Relaxed crystal structures

Mg2Pd2Si (C2/c), relaxed in r2SCAN:
{"group": "C2/c", "cell": {"a": 9.512, "b": 5.349, "c": 6.806, "beta": 104.72}, "sites": [["Mg", "8f", 0.1537, 0.1172, 0.1496], ["Pd", "8f", 0.1237, 0.3742, 0.4898], ["Si", "4e", 0, 0.6815, 0.25]]}

Sc2Mg2Pt (I4/mmm), relaxed in r2SCAN:
{"group": "I4/mmm", "cell": {"a": 3.332, "c": 18.952}, "sites": [["Pt", "2a", 0, 0, 0], ["Sc", "4e", 0, 0, 0.4177], ["Mg", "4e", 0, 0, 0.1989]]}

Mg2Ru2Si (C2/c), relaxed in r2SCAN:
{"group": "C2/c", "cell": {"a": 9.511, "b": 5.404, "c": 6.679, "beta": 102.97}, "sites": [["Mg", "8f", 0.1423, 0.1215, 0.1397], ["Ru", "8f", 0.1348, 0.3646, 0.5067], ["Si", "4e", 0, 0.6155, 0.25]]}

Mg2IrB2 (P4/mbm), relaxed in PBEsol:
{"group": "P4/mbm", "cell": {"a": 5.681, "c": 3.628}, "sites": [["Mg", "4h", 0.1856, 0.6856, 0.5], ["B", "4g", 0.3955, 0.8955, 0], ["Ir", "2a", 0, 0, 0]]}

Mg2Ir2B (Immm), relaxed in r2SCAN:
{"group": "Immm", "cell": {"a": 8.479, "b": 5.623, "c": 3.031}, "sites": [["Mg", "4f", 0.2157, 0.5, 0], ["Ir", "4h", 0, 0.2511, 0.5], ["B", "2a", 0, 0, 0]]}

Mg6Ir2B (Pmm2), relaxed in r2SCAN:
{"group": "Pmm2", "cell": {"a": 9.48, "b": 3.07, "c": 5.596}, "sites": [["B", "1a", 0, 0, 0], ["Ir", "1b", 0, 0.5, 0.2535], ["Ir", "1b", 0, 0.5, 0.7464], ["Mg", "2e", 0.1982, 0, 0.4989], ["Mg", "2f", 0.2423, 0.5, -0.0019], ["Mg", "1c", 0.5, 0, 0.8084], ["Mg", "1d", 0.5, 0.5, 0.3233]]}

Mg2Ir2Si (Immm), relaxed in PBEsol:
{"group": "Immm", "cell": {"a": 8.203, "b": 5.481, "c": 3.662}, "sites": [["Mg", "4f", 0.2048, 0.5, 0], ["Ir", "4h", 0, 0.2626, 0.5], ["Si", "2a", 0, 0, 0]]}

Mg2Ir2B (Immm), relaxed in PBEsol:
{"group": "Immm", "cell": {"a": 8.512, "b": 5.593, "c": 3.013}, "sites": [["Mg", "4f", 0.2183, 0.5, 0], ["Ir", "4h", 0, 0.2533, 0.5], ["B", "2a", 0, 0, 0]]}

Mg2Ir2Be (P4/mbm), relaxed in r2SCAN:
{"group": "P4/mbm", "cell": {"a": 5.988, "c": 4.201}, "sites": [["Mg", "4g", 0.1666, 0.6666, 0], ["Ir", "4h", 0.3522, 0.8522, 0.5], ["Be", "2b", 0, 0, 0.5]]}

Mg2IrAl2 (P4/nmm), relaxed in PBEsol:
{"group": "P4/nmm", "origin": 2, "cell": {"a": 5.917, "c": 5.909}, "sites": [["Al", "4d", 0, 0, 0], ["Mg", "4e", 0, 0, 0.5], ["Ir", "2c", 0.25, 0.25, 0.2118]]}

Mg2TiIr2 (I4/mmm), relaxed in r2SCAN:
{"group": "I4/mmm", "cell": {"a": 3.096, "c": 16.618}, "sites": [["Ti", "2a", 0, 0, 0], ["Ir", "4e", 0, 0, 0.4105], ["Mg", "4e", 0, 0, 0.1858]]}

Mg2TaIr2 (I4/mmm), relaxed in r2SCAN:
{"group": "I4/mmm", "cell": {"a": 3.022, "c": 18.412}, "sites": [["Ta", "2a", 0, 0, 0], ["Ir", "4e", 0, 0, 0.4084], ["Mg", "4e", 0, 0, 0.1839]]}

Mg2TiIr2 (P-3m1), relaxed in r2SCAN:
{"group": "P-3m1", "cell": {"a": 4.298, "c": 5.515}, "sites": [["Ti", "1a", 0, 0, 0], ["Ir", "2d", "1/3", "2/3", 0.1353], ["Mg", "2d", "1/3", "2/3", 0.6376]]}

Mg2ZrIr2 (P41212), relaxed in r2SCAN:
{"group": "P4_12_12", "cell": {"a": 7.132, "c": 6.812}, "sites": [["Mg", "8b", 0.1247, 0.3053, 0.3345], ["Zr", "4a", 0.049, 0.049, 0], ["Ir", "8b", 0.07, 0.6856, 0.1831]]}

NdMg2Si2 (P4/mmm), relaxed in r2SCAN:
{"group": "P4/mmm", "cell": {"a": 4.257, "c": 5.796}, "sites": [["Nd", "1a", 0, 0, 0], ["Mg", "2e", 0, 0.5, 0.5], ["Si", "2h", 0.5, 0.5, 0.198]]}
